Relaxed structures from a DFT study of the intrinsic stacking fault on (111) in a random fcc Cu0.75Ni0.25 alloy

They can include metastable forms and reference structures, such as a clean host or a free molecule. Learned potentials proposed many of the starting structures, and made any amorphous part.

The alloy (54 Cu and 18 Ni atoms), relaxed in r2SCAN:
72
Lattice="7.5171 -4.34 0 0 8.68 0 -1.2529 0.7233 12.2899" pbc="T T T"
Cu 5.006 -2.878 1.032
Cu 1.275 -0.713 1.034
Ni 3.747 -0.722 1.035
Cu 6.264 -0.728 1.037
Cu 2.505 1.432 1.044
Ni 0.002 1.454 1.037
Ni 1.24 3.599 1.039
Cu 3.745 3.605 1.048
Cu 6.275 3.619 1.049
Cu 0.009 5.785 1.049
Cu 2.505 5.787 1.028
Cu 5.014 1.444 1.06
Cu 6.269 -2.183 3.082
Cu 3.751 -2.15 3.088
Ni 2.532 0.005 3.09
Cu 5.012 0.015 3.094
Cu 1.263 2.159 3.074
Ni 3.766 2.161 3.095
Ni 6.261 2.165 3.122
Cu -0.006 4.345 3.092
Cu 2.5 4.328 3.076
Cu 5.011 4.32 3.09
Cu 1.252 6.525 3.097
Cu 0.012 8.667 3.089
Ni 2.486 -1.433 5.12
Cu 5.009 -1.438 5.14
Cu 1.255 0.71 5.126
Cu 3.76 0.72 5.133
Ni 6.265 0.734 5.146
Cu -0.014 2.906 5.144
Cu 2.507 2.892 5.128
Cu 5.022 2.875 5.136
Cu 6.272 5.044 5.146
Cu 1.243 5.082 5.135
Cu 3.751 5.076 5.127
Ni -0.005 7.221 5.134
Cu 5.023 -2.888 7.184
Cu 3.751 -0.715 7.184
Ni 6.242 -0.689 7.174
Cu 2.513 1.441 7.197
Ni 5.029 1.434 7.177
Cu -0.006 1.455 7.192
Cu 1.241 3.607 7.193
Cu 3.779 3.605 7.178
Ni 6.264 3.601 7.17
Cu -0.017 5.79 7.17
Cu 2.506 5.789 7.174
Cu 1.242 7.954 7.17
Cu 3.748 -2.144 9.237
Cu 6.27 -2.146 9.221
Cu 0.006 0.002 9.224
Ni 2.499 0.003 9.246
Ni 4.996 0.009 9.186
Ni 1.264 2.139 9.24
Cu 3.759 2.148 9.223
Cu 6.26 2.168 9.215
Cu -0.007 4.328 9.22
Cu 2.501 4.326 9.23
Cu 5.018 4.345 9.222
Cu 1.256 6.521 9.238
Cu 6.289 -3.616 11.284
Ni 2.486 -1.418 11.282
Cu 5.019 -1.44 11.268
Ni 1.272 0.7 11.255
Cu 3.745 0.704 11.269
Cu 6.266 0.725 11.266
Cu 0.017 2.883 11.282
Cu 2.501 2.883 11.274
Cu 5.02 2.895 11.278
Cu 1.245 5.084 11.285
Cu 3.753 5.082 11.279
Ni 0.005 7.245 11.27

The alloy (54 Cu and 18 Ni atoms), relaxed in r2SCAN:
72
Lattice="7.5171 -4.34 0 0 8.68 0 0 -1.4467 12.2902" pbc="T T T"
Cu 6.281 -3.606 1.033
Ni 4.997 -1.454 1.038
Cu 2.509 -1.443 1.014
Ni 1.277 0.735 1.016
Cu 3.753 0.713 1.02
Cu 6.256 0.695 1.046
Cu 0.007 2.89 1.037
Ni 2.501 2.891 1.032
Cu 5 2.896 1.029
Cu 1.24 5.056 1.032
Cu 3.757 5.083 1.035
Cu 0.01 7.234 1.027
Ni 3.784 -2.153 3.083
Cu 6.266 -2.14 3.089
Cu 0.006 -0.002 3.076
Cu 2.508 -0.01 3.075
Ni 5.018 -0.02 3.073
Cu 6.263 2.148 3.085
Cu 1.246 2.176 3.078
Cu 3.756 2.158 3.07
Ni 0.002 4.34 3.127
Cu 2.508 4.348 3.084
Cu 5.004 4.355 3.095
Cu 1.266 6.491 3.093
Cu 6.261 -3.603 5.14
Cu 2.509 -1.46 5.129
Cu 5.013 -1.447 5.134
Cu 1.237 0.74 5.141
Cu 3.763 0.721 5.123
Cu 6.275 0.705 5.136
Ni 0.003 2.906 5.15
Cu 2.497 2.912 5.131
Cu 5.004 2.904 5.13
Ni 1.253 5.051 5.136
Ni 3.735 5.079 5.123
Cu 0.007 7.214 5.144
Cu 5.004 -2.885 7.184
Ni 7.493 -2.859 7.177
Cu 1.246 -0.714 7.189
Cu 3.764 -0.728 7.2
Ni 6.283 -0.734 7.179
Cu 2.494 1.436 7.189
Cu 5.032 1.434 7.177
Cu 1.238 3.618 7.168
Cu 3.759 3.619 7.175
Cu 6.275 3.623 7.181
Ni 0 5.769 7.168
Cu 2.497 5.785 7.176
Ni 3.754 -2.167 9.249
Ni 6.252 -2.162 9.188
Cu 0.003 0.024 9.222
Ni 2.518 -0.031 9.246
Cu 5.013 -0.022 9.223
Cu 1.247 2.156 9.219
Cu 3.754 2.15 9.226
Cu 6.271 2.175 9.218
Cu -0.001 4.338 9.216
Cu 2.509 4.347 9.239
Cu 5.001 4.363 9.24
Cu 1.257 6.511 9.221
Ni 2.503 -1.47 11.247
Cu 6.254 -3.604 11.271
Cu 5 -1.467 11.265
Cu 7.513 -1.443 11.255
Cu 1.27 0.711 11.278
Cu 3.748 0.713 11.275
Cu 6.274 0.723 11.272
Cu 2.504 2.909 11.282
Cu 5.005 2.908 11.273
Ni 1.269 5.071 11.268
Ni 3.743 5.088 11.278
Cu 0.023 7.23 11.277

The alloy (54 Cu and 18 Ni atoms), relaxed in r2SCAN:
72
Lattice="7.5171 -4.34 0 0 8.68 0 1.2529 0.7233 12.2893" pbc="T T T"
Cu 7.52 -1.453 1.023
Ni 5 -1.449 1.018
Ni 1.273 0.733 1.01
Cu 3.752 0.716 1.027
Cu 6.257 0.716 1.039
Ni 2.495 2.89 1.029
Cu 4.999 2.885 1.033
Cu 7.528 2.891 1.032
Cu 1.247 5.067 1.028
Cu 3.757 5.071 1.025
Cu 6.278 5.07 1.027
Cu 2.516 7.247 1.014
Cu 7.533 -2.896 3.069
Ni 3.771 -0.728 3.079
Cu 6.244 -0.719 3.078
Cu 2.519 1.442 3.058
Ni 5.016 1.432 3.078
Ni 7.506 1.436 3.086
Cu 1.253 3.637 3.08
Cu 3.76 3.606 3.068
Cu 6.27 3.595 3.078
Cu 2.49 5.801 3.09
Cu 5.01 5.807 3.068
Cu 1.269 7.955 3.07
Ni 4.989 -1.437 5.126
Cu 7.509 -1.434 5.138
Cu 1.258 0.702 5.138
Cu 3.763 0.711 5.115
Cu 6.272 0.731 5.134
Cu 2.483 2.905 5.14
Cu 5.004 2.885 5.125
Cu 7.541 2.875 5.135
Ni 1.245 5.077 5.137
Cu 3.746 5.076 5.127
Cu 6.252 5.074 5.124
Ni 2.528 7.235 5.125
Cu 7.527 -2.89 7.177
Cu 3.753 -0.725 7.177
Cu 6.259 -0.715 7.186
Cu 5.016 1.44 7.201
Ni 7.539 1.436 7.185
Cu 2.498 1.452 7.189
Cu 3.744 3.605 7.19
Cu 6.285 3.603 7.174
Ni 1.23 3.653 7.177
Cu 2.49 5.79 7.164
Cu 5.011 5.789 7.174
Ni 1.256 7.937 7.168
Cu 6.254 -2.149 9.237
Cu 2.512 0 9.224
Ni 7.505 0.007 9.191
Ni 3.769 2.137 9.247
Cu 6.267 2.148 9.223
Cu 1.256 2.193 9.217
Cu 2.499 4.327 9.216
Cu 5.006 4.319 9.223
Cu 7.525 4.345 9.217
Cu 1.254 6.51 9.216
Cu 3.762 6.516 9.241
Ni 5.009 0.002 9.25
Ni 3.76 0.703 11.249
Ni 4.995 -1.425 11.28
Cu 7.507 -1.435 11.266
Cu 1.277 0.72 11.28
Cu 6.253 0.705 11.265
Cu 2.523 2.882 11.275
Cu 5.003 2.884 11.275
Cu 7.53 2.897 11.273
Cu 1.249 5.07 11.252
Cu 3.755 5.077 11.282
Cu 6.259 5.075 11.269
Ni 2.522 7.241 11.273

The alloy (54 Cu and 18 Ni atoms), relaxed in r2SCAN:
72
Lattice="7.5171 -4.34 0 0 8.68 0 -1.2529 0.7233 12.2895" pbc="T T T"
Cu 6.276 -3.612 1.028
Ni 5.005 -1.452 1.023
Cu 2.515 -1.432 1.01
Ni 1.269 0.73 1.01
Cu 3.751 0.718 1.027
Cu 6.258 0.716 1.041
Cu 0.003 2.883 1.021
Ni 2.494 2.89 1.029
Cu 4.996 2.886 1.032
Cu 1.246 5.067 1.033
Cu 3.756 5.07 1.021
Cu 0.01 7.231 1.03
Cu 5.004 -2.877 3.068
Ni 3.778 -0.724 3.059
Cu 6.262 -0.712 3.073
Cu 0.008 1.437 3.069
Cu 2.516 1.437 3.056
Ni 5.016 1.433 3.072
Cu 1.246 3.628 3.072
Cu 3.753 3.606 3.063
Cu 6.261 3.596 3.074
Ni -0.013 5.781 3.094
Cu 2.498 5.803 3.078
Cu 1.26 7.947 3.065
Cu 6.261 -2.152 5.131
Cu 2.505 -0.021 5.108
Cu 5.009 -0.008 5.118
Cu 1.254 2.18 5.123
Cu 3.769 2.159 5.121
Cu 6.26 2.159 5.122
Ni -0.006 4.352 5.12
Cu 2.493 4.356 5.123
Cu 5.01 4.353 5.124
Ni 1.236 6.491 5.105
Ni 3.734 6.52 5.094
Cu -0.001 8.667 5.134
Cu 5.009 -2.884 7.162
Cu 1.256 -0.726 7.181
Cu 3.771 -0.715 7.177
Ni 6.253 -0.69 7.177
Cu -0.009 1.447 7.188
Cu 2.513 1.443 7.196
Ni 5.034 1.442 7.187
Cu 1.228 3.607 7.179
Cu 3.771 3.606 7.171
Ni 6.261 3.6 7.179
Cu -0.001 5.79 7.161
Cu 2.508 5.795 7.159
Cu 3.749 -2.147 9.234
Cu 6.267 -2.149 9.215
Cu 0.011 0.002 9.228
Ni 5.002 0.01 9.197
Ni 1.266 2.142 9.246
Cu 3.765 2.152 9.222
Cu 6.27 2.17 9.22
Cu -0.005 4.326 9.219
Cu 2.499 4.321 9.223
Cu 5.021 4.347 9.214
Cu 1.262 6.519 9.24
Ni 2.511 0.008 9.25
Ni 1.257 0.704 11.248
Cu 6.288 -3.62 11.277
Ni 2.493 -1.422 11.281
Cu 5.002 -1.436 11.265
Cu 3.749 0.707 11.27
Cu 6.263 0.73 11.254
Cu 0.017 2.88 11.275
Cu 2.498 2.884 11.273
Cu 5.024 2.898 11.275
Cu 1.25 5.077 11.283
Cu 3.754 5.076 11.266
Ni 0.018 7.24 11.272

The alloy (54 Cu and 18 Ni atoms), relaxed in r2SCAN:
72
Lattice="7.5171 -4.34 0 0 8.68 0 0 -1.4467 12.2893" pbc="T T T"
Cu 6.276 -3.612 1.025
Cu 2.519 -1.43 1.012
Ni 5.006 -1.449 1.026
Ni 1.27 0.731 1.008
Cu 3.753 0.722 1.028
Cu 6.261 0.72 1.044
Cu 0.003 2.884 1.021
Ni 2.492 2.891 1.027
Cu 4.997 2.887 1.029
Cu 1.248 5.068 1.036
Cu 3.758 5.073 1.019
Cu 0.012 7.231 1.03
Cu 5.005 -2.874 3.068
Cu 1.261 -0.734 3.065
Ni 3.781 -0.718 3.063
Cu 6.266 -0.709 3.074
Cu 0.007 1.435 3.066
Cu 2.514 1.438 3.054
Ni 5.017 1.436 3.074
Ni 7.509 1.442 3.102
Cu 1.247 3.626 3.074
Cu 3.753 3.607 3.058
Cu 6.26 3.595 3.073
Cu 2.501 5.805 3.08
Ni 3.734 -2.157 5.095
Cu 6.262 -2.163 5.121
Cu 0.005 -0.02 5.126
Cu 2.506 -0.018 5.105
Cu 5.01 -0.008 5.109
Ni 7.516 0.006 5.128
Cu 1.24 2.182 5.123
Cu 3.761 2.167 5.106
Cu 6.272 2.151 5.117
Cu 2.496 4.361 5.12
Cu 5.003 4.355 5.114
Ni 1.24 6.495 5.113
Ni 7.515 2.873 7.149
Cu 6.282 -3.61 7.173
Cu 2.497 -1.456 7.16
Cu 5.005 -1.456 7.167
Ni 7.496 -1.43 7.161
Cu 1.258 0.719 7.175
Cu 3.764 0.714 7.172
Ni 6.275 0.713 7.152
Cu 2.495 2.896 7.168
Cu 5.028 2.887 7.163
Cu 1.227 5.062 7.158
Cu 3.756 5.078 7.168
Ni 3.762 -2.158 9.243
Ni 6.255 -2.156 9.209
Cu 0 -0.001 9.212
Ni 2.511 -0.029 9.242
Cu 5.016 -0.012 9.213
Cu 1.239 2.161 9.214
Cu 3.749 2.152 9.22
Cu 6.273 2.166 9.2
Cu 0.008 4.335 9.216
Cu 2.516 4.354 9.238
Cu 5.003 4.365 9.229
Cu 1.263 6.517 9.221
Cu 6.255 -3.604 11.268
Ni 2.511 -1.463 11.251
Cu 5.002 -1.459 11.272
Cu 1.269 0.712 11.273
Cu 3.749 0.715 11.271
Cu 6.279 0.729 11.271
Cu 0.001 2.904 11.261
Cu 2.504 2.908 11.281
Cu 5.008 2.907 11.265
Ni 1.278 5.074 11.275
Ni 3.75 5.092 11.278
Cu 0.024 7.229 11.274

The alloy (54 Cu and 18 Ni atoms), relaxed in r2SCAN:
72
Lattice="7.5171 -4.34 0 0 8.68 0 1.2529 0.7233 12.2883" pbc="T T T"
Cu 7.515 -1.458 1.02
Ni 5 -1.45 1.027
Ni 1.267 0.729 1.015
Cu 3.749 0.719 1.028
Cu 6.258 0.721 1.043
Ni 2.486 2.886 1.029
Cu 4.996 2.885 1.028
Cu 7.53 2.89 1.027
Cu 1.248 5.067 1.04
Cu 3.756 5.074 1.015
Cu 6.272 5.068 1.024
Cu 2.518 7.248 1.015
Cu 7.523 -2.905 3.066
Ni 3.783 -0.717 3.066
Cu 6.265 -0.708 3.074
Cu 2.514 1.438 3.054
Ni 5.016 1.437 3.075
Ni 7.51 1.442 3.102
Cu 1.244 3.626 3.076
Cu 3.753 3.608 3.054
Cu 6.262 3.594 3.069
Cu 2.504 5.805 3.079
Cu 5.004 5.806 3.069
Cu 1.262 7.946 3.065
Cu 6.262 -2.162 5.123
Cu 2.508 -0.015 5.104
Cu 5.011 -0.003 5.113
Ni 7.517 0.01 5.128
Cu 1.241 2.183 5.123
Cu 3.76 2.169 5.109
Cu 6.274 2.151 5.118
Cu 7.525 4.32 5.124
Cu 2.497 4.36 5.117
Cu 5.005 4.353 5.111
Ni 1.247 6.498 5.111
Ni 3.739 6.525 5.098
Ni 7.518 2.877 7.145
Cu 2.498 7.232 7.149
Cu 5.004 -1.44 7.164
Ni 7.5 -1.413 7.152
Cu 1.25 0.731 7.17
Cu 3.766 0.716 7.18
Ni 6.281 0.707 7.16
Cu 2.496 2.885 7.17
Cu 5.032 2.879 7.162
Cu 1.236 5.068 7.151
Cu 3.762 5.069 7.153
Cu 6.28 5.067 7.165
Cu 7.535 -2.876 9.204
Ni 3.764 -0.718 9.249
Ni 6.251 -0.73 9.177
Ni 2.531 1.43 9.223
Cu 5.008 1.421 9.214
Cu 7.503 1.439 9.195
Cu 1.247 3.606 9.202
Cu 3.756 3.612 9.211
Cu 6.274 3.616 9.204
Cu 2.511 5.803 9.217
Cu 5.012 5.811 9.221
Cu 1.266 7.954 9.205
Ni 5 -1.412 11.254
Cu 7.487 -1.436 11.257
Cu 1.273 0.723 11.268
Ni 3.743 0.702 11.251
Cu 6.252 0.707 11.267
Cu 2.509 2.874 11.269
Cu 5.003 2.881 11.27
Cu 7.536 2.896 11.265
Cu 1.26 5.076 11.264
Cu 3.758 5.07 11.28
Cu 6.256 5.071 11.261
Ni 2.541 7.241 11.264

The alloy (54 Cu and 18 Ni atoms), relaxed in r2SCAN:
72
Lattice="7.5169 -4.3399 0 0 8.6797 0 -1.2528 0.7233 12.29" pbc="T T T"
Cu 4.997 -2.883 1.034
Cu 3.763 -0.735 1.03
Cu 6.276 -0.706 1.032
Cu 0.01 1.446 1.044
Cu 2.497 1.436 1.04
Cu 5.029 1.441 1.031
Cu 6.27 3.604 1.029
Ni 0.015 5.8 1.039
Cu 2.496 5.787 1.046
Ni 1.249 3.633 1.055
Cu 3.732 3.614 1.053
Ni 1.249 7.931 1.06
Cu 6.247 -2.168 3.089
Cu 2.507 -0.017 3.089
Cu 4.991 -0.004 3.103
Cu 1.257 2.191 3.09
Cu 3.748 2.174 3.111
Cu 6.28 2.167 3.091
Cu 4.995 4.346 3.083
Cu 0.006 4.355 3.077
Ni 2.494 4.352 3.096
Ni 1.262 6.501 3.079
Ni 3.732 6.488 3.091
Cu 0.012 8.666 3.088
Cu 2.508 -1.436 5.122
Cu 5.001 -1.439 5.136
Cu 1.268 0.737 5.138
Cu -0.006 2.902 5.143
Ni 2.503 2.897 5.129
Cu 5.016 2.878 5.141
Cu 6.276 5.047 5.13
Cu 1.254 5.069 5.118
Cu 3.751 5.053 5.127
Ni 0.023 7.227 5.113
Cu 6.251 0.729 5.159
Ni 3.748 0.752 5.16
Cu 5.019 -2.883 7.182
Cu 1.258 -0.719 7.18
Cu 3.772 -0.697 7.18
Ni 6.261 -0.704 7.208
Ni 5.002 1.421 7.188
Cu 0.004 1.452 7.183
Ni 2.521 1.457 7.155
Cu 1.249 3.613 7.174
Cu 3.755 3.601 7.173
Cu 6.264 3.595 7.168
Cu -0.002 5.786 7.182
Cu 2.505 5.794 7.188
Cu 3.748 -2.156 9.231
Cu 6.267 -2.147 9.225
Cu 2.514 -0.005 9.225
Ni 5.032 0.006 9.213
Cu 1.26 2.174 9.216
Cu 3.772 2.151 9.216
Cu 6.269 2.155 9.228
Ni -0.003 4.349 9.214
Cu 2.494 4.345 9.228
Cu 5.011 4.331 9.236
Ni 1.248 6.499 9.235
Cu 0.006 8.669 9.229
Cu 6.273 -3.621 11.285
Cu 4.992 -1.432 11.268
Cu 1.263 0.713 11.284
Ni 3.756 0.714 11.25
Cu 6.254 0.724 11.275
Cu 0.005 2.912 11.276
Cu 2.531 2.88 11.275
Ni 5.013 2.87 11.281
Cu 1.242 5.068 11.27
Cu 3.759 5.062 11.28
Cu -0.005 7.232 11.285
Ni 2.489 7.231 11.254

The alloy (54 Cu and 18 Ni atoms), relaxed in r2SCAN:
72
Lattice="7.5169 -4.3399 0 0 8.6797 0 0 -1.4466 12.2909" pbc="T T T"
Cu 6.252 -3.62 1.048
Ni 2.497 -1.462 1.016
Cu 4.988 -1.44 1.006
Cu 1.266 0.722 1.031
Cu 3.759 0.735 1.038
Cu 6.271 0.714 1.007
Cu 0.01 2.894 1.03
Ni 2.51 2.912 1.044
Cu 5.008 2.893 1.033
Ni 1.275 5.046 1.045
Cu 3.74 5.068 1.032
Cu 0.01 7.212 1.019
Cu 7.502 -4.343 3.087
Cu 3.761 -2.18 3.082
Cu 6.245 -2.167 3.1
Cu 2.509 0 3.083
Cu 4.998 0.007 3.102
Cu 1.263 2.181 3.083
Ni 3.743 2.19 3.084
Cu 6.243 2.176 3.077
Cu 0.014 4.349 3.089
Ni 2.513 4.324 3.079
Ni 4.983 4.32 3.089
Cu 1.269 6.493 3.073
Cu 6.256 -3.608 5.136
Cu 2.521 -1.437 5.139
Cu 1.249 0.733 5.143
Ni 3.753 0.727 5.128
Cu 6.264 0.71 5.139
Cu 2.508 2.901 5.125
Cu 5.001 2.884 5.125
Ni 1.274 5.059 5.119
Cu 3.76 5.074 5.123
Cu 0.011 7.216 5.128
Ni 5.001 -1.419 5.158
Cu 7.503 -1.439 5.16
Cu 5.027 -2.864 7.179
Cu 1.257 -0.719 7.179
Ni 3.775 -0.714 7.156
Ni 6.255 -0.746 7.187
Cu 2.501 1.441 7.174
Cu 5.006 1.431 7.172
Cu 7.515 1.426 7.168
Ni 0 1.467 7.208
Cu 1.252 3.617 7.185
Cu 3.758 3.626 7.192
Cu 6.272 3.628 7.178
Cu 2.512 5.79 7.182
Cu 3.769 -2.176 9.228
Ni 6.288 -2.164 9.213
Cu 0.005 0.024 9.222
Cu 2.513 0.001 9.215
Cu 5.023 -0.02 9.219
Ni 1.254 2.179 9.215
Cu 3.746 2.173 9.228
Cu 6.262 2.163 9.232
Cu 0.007 4.328 9.225
Ni 2.505 4.33 9.245
Cu 5.002 4.355 9.231
Cu 1.259 6.499 9.228
Ni 5.018 -1.455 11.249
Cu 6.246 -3.603 11.265
Cu 2.526 -1.459 11.281
Cu 7.508 -1.444 11.258
Cu 1.265 0.73 11.271
Cu 3.772 0.712 11.279
Ni 6.254 0.714 11.265
Cu 2.497 2.894 11.271
Cu 5.007 2.898 11.275
Cu 7.513 2.891 11.272
Cu 1.252 5.052 11.282
Ni 3.738 5.067 11.267

The alloy (54 Cu and 18 Ni atoms), relaxed in r2SCAN:
72
Lattice="7.5169 -4.3399 0 0 8.6797 0 1.2528 0.7233 12.2886" pbc="T T T"
Cu 4.997 -1.448 1.007
Cu 7.539 -1.436 1.028
Cu 1.271 0.72 1.027
Cu 3.762 0.715 1.023
Cu 6.273 0.723 1.007
Ni 2.513 2.906 1.034
Cu 5.002 2.895 1.032
Cu 7.52 2.884 1.019
Ni 1.27 5.066 1.039
Cu 3.74 5.067 1.032
Cu 6.261 5.072 1.036
Ni 2.502 7.204 1.025
Cu 7.505 -2.891 3.081
Cu 3.745 -0.742 3.069
Cu 6.252 -0.722 3.081
Cu 7.525 1.43 3.076
Cu 2.518 1.468 3.068
Cu 5.019 1.458 3.092
Cu 1.278 3.632 3.068
Ni 3.766 3.639 3.076
Cu 6.246 3.621 3.087
Ni 2.521 5.788 3.064
Ni 4.991 5.778 3.064
Cu 1.266 7.939 3.075
Cu 5.013 -1.444 5.122
Cu 7.521 -1.427 5.144
Cu 1.26 0.708 5.123
Cu 3.771 0.717 5.137
Cu 2.506 2.905 5.128
Ni 4.989 2.88 5.133
Cu 7.504 2.88 5.133
Cu 1.246 5.076 5.146
Cu 3.753 5.067 5.109
Cu 6.246 5.058 5.126
Ni 2.509 7.223 5.122
Ni 6.254 0.749 5.153
Cu 7.521 -2.885 7.178
Cu 3.762 -0.722 7.185
Cu 6.276 -0.697 7.18
Ni 7.505 1.422 7.183
Cu 2.507 1.451 7.174
Ni 5.027 1.451 7.16
Ni 1.249 3.638 7.211
Cu 3.75 3.61 7.172
Cu 6.256 3.598 7.173
Cu 2.501 5.786 7.184
Cu 5.005 5.793 7.191
Cu 1.247 7.935 7.166
Cu 6.254 -2.156 9.231
Cu 2.509 -0.012 9.225
Cu 5.022 -0.008 9.232
Ni 7.54 0.008 9.21
Cu 6.274 2.149 9.217
Cu 1.257 2.193 9.218
Cu 3.764 2.17 9.214
Cu 4.996 4.342 9.226
Cu 7.513 4.333 9.232
Ni 2.506 4.351 9.216
Cu 1.257 6.499 9.225
Ni 3.756 6.497 9.245
Ni 6.275 0.716 11.25
Ni 4.994 -1.441 11.266
Cu 7.502 -1.429 11.26
Cu 1.248 0.723 11.27
Cu 3.777 0.706 11.279
Cu 2.516 2.899 11.266
Cu 5.025 2.881 11.277
Ni 7.503 2.887 11.266
Cu 1.245 5.068 11.258
Cu 3.75 5.064 11.275
Cu 6.259 5.07 11.274
Cu 2.505 7.226 11.284

The alloy (54 Cu and 18 Ni atoms), relaxed in r2SCAN:
72
Lattice="7.5169 -4.3399 0 0 8.6797 0 -1.2528 0.7233 12.2898" pbc="T T T"
Cu 6.257 -3.607 1.035
Cu 4.994 -1.451 1.009
Cu 1.268 0.72 1.027
Cu 3.756 0.713 1.023
Cu 6.269 0.723 1.009
Cu 0.018 2.904 1.024
Ni 2.51 2.901 1.034
Cu 4.999 2.892 1.033
Ni 1.264 5.064 1.037
Cu 3.739 5.064 1.034
Cu 0.001 7.224 1.013
Ni 2.498 7.203 1.029
Cu 3.755 -0.741 3.065
Cu 6.243 -0.731 3.075
Cu -0.014 1.449 3.074
Cu 5.001 1.45 3.089
Cu 2.516 1.468 3.074
Cu 1.267 3.628 3.059
Ni 3.753 3.628 3.07
Cu 6.25 3.62 3.073
Cu 0.013 5.781 3.068
Ni 2.515 5.781 3.058
Ni 4.984 5.769 3.071
Cu 1.263 7.941 3.068
Cu 3.751 -2.158 5.109
Cu 6.248 -2.153 5.12
Cu 2.518 0.011 5.124
Ni 5.013 0.016 5.14
Cu 1.273 2.172 5.131
Ni 3.772 2.168 5.127
Cu 6.262 2.156 5.13
Cu -0.01 4.341 5.128
Cu 2.512 4.345 5.105
Cu 5.006 4.337 5.108
Ni 1.267 6.5 5.093
Cu 0.011 8.668 5.121
Cu 5.018 -2.886 7.177
Cu 1.268 -0.726 7.177
Cu 3.781 -0.706 7.179
Ni 6.252 -0.687 7.191
Ni 4.996 1.426 7.161
Cu 0.002 1.457 7.171
Ni 2.525 1.451 7.168
Cu 1.235 3.615 7.18
Cu 3.755 3.592 7.167
Cu 6.255 3.603 7.174
Cu 0.009 5.794 7.182
Cu 2.499 5.795 7.176
Cu 3.747 -2.158 9.23
Cu 6.267 -2.14 9.218
Cu 2.518 -0.008 9.234
Ni 5.034 0.012 9.211
Cu 3.771 2.149 9.222
Cu 1.258 2.171 9.216
Cu 6.268 2.159 9.223
Cu 2.491 4.342 9.223
Cu 5.006 4.333 9.231
Ni -0.006 4.354 9.22
Cu 0.008 8.671 9.224
Ni 1.253 6.499 9.25
Cu 4.994 -1.429 11.259
Cu 1.271 0.705 11.281
Ni 3.768 0.716 11.252
Cu 6.254 0.73 11.259
Cu 0.009 2.899 11.266
Cu 2.518 2.881 11.278
Ni 4.996 2.888 11.267
Cu 1.244 5.063 11.277
Cu 3.752 5.067 11.274
Cu 6.258 5.064 11.267
Cu -0.001 7.226 11.281
Ni 2.488 7.237 11.271

The alloy (54 Cu and 18 Ni atoms), relaxed in r2SCAN:
72
Lattice="7.5169 -4.3399 0 0 8.6797 0 0 -1.4466 12.2895" pbc="T T T"
Cu 6.258 -3.608 1.031
Ni 2.501 -1.477 1.029
Cu 4.996 -1.451 1.013
Cu 1.268 0.72 1.026
Cu 3.756 0.712 1.02
Cu 6.269 0.724 1.012
Cu 0.018 2.904 1.025
Ni 2.508 2.9 1.035
Cu 4.998 2.892 1.03
Ni 1.266 5.066 1.04
Cu 3.74 5.064 1.032
Cu 0.003 7.224 1.013
Ni 4.984 -2.915 3.069
Cu 7.501 -2.894 3.075
Cu 1.263 -0.739 3.069
Cu 3.754 -0.741 3.065
Cu 6.242 -0.731 3.08
Cu 5 1.45 3.089
Cu 2.511 1.468 3.072
Cu 1.263 3.629 3.06
Ni 3.751 3.628 3.071
Cu 6.249 3.619 3.07
Cu 0.013 5.78 3.067
Ni 2.514 5.781 3.062
Cu 3.758 -2.161 5.102
Cu 6.252 -2.164 5.116
Cu 0.011 -0.016 5.118
Cu 2.52 0.013 5.118
Ni 4.998 0.024 5.134
Cu 7.502 0.001 5.134
Cu 1.25 2.179 5.127
Ni 3.759 2.173 5.107
Cu 6.268 2.152 5.121
Cu 2.508 4.342 5.103
Cu 5.004 4.332 5.108
Ni 1.269 6.5 5.09
Ni 3.785 0.729 7.137
Cu 6.265 -3.599 7.171
Cu 2.507 -1.439 7.151
Cu 5.022 -1.427 7.164
Ni 7.513 -1.448 7.19
Cu 1.264 0.739 7.174
Ni 6.258 0.7 7.159
Cu 2.507 2.886 7.17
Cu 5.013 2.879 7.156
Cu 1.25 5.051 7.163
Cu 3.749 5.062 7.176
Cu 0.001 7.213 7.153
Cu 3.777 -2.174 9.234
Ni 6.286 -2.153 9.217
Cu 0 0.016 9.217
Cu 2.508 0.016 9.206
Cu 5.018 0 9.221
Ni 1.243 2.2 9.215
Cu 3.74 2.168 9.21
Cu 6.264 2.155 9.218
Cu 0.005 4.336 9.217
Cu 5.007 4.352 9.224
Cu 1.266 6.5 9.218
Ni 2.513 4.332 9.253
Cu 6.248 -3.596 11.261
Cu 2.522 -1.463 11.275
Ni 5.024 -1.452 11.256
Cu 7.511 -1.437 11.264
Cu 1.26 0.732 11.264
Cu 3.767 0.713 11.277
Ni 6.252 0.718 11.27
Cu 2.5 2.894 11.278
Cu 5.006 2.898 11.267
Cu 7.511 2.891 11.266
Cu 1.256 5.056 11.283
Ni 3.747 5.071 11.272
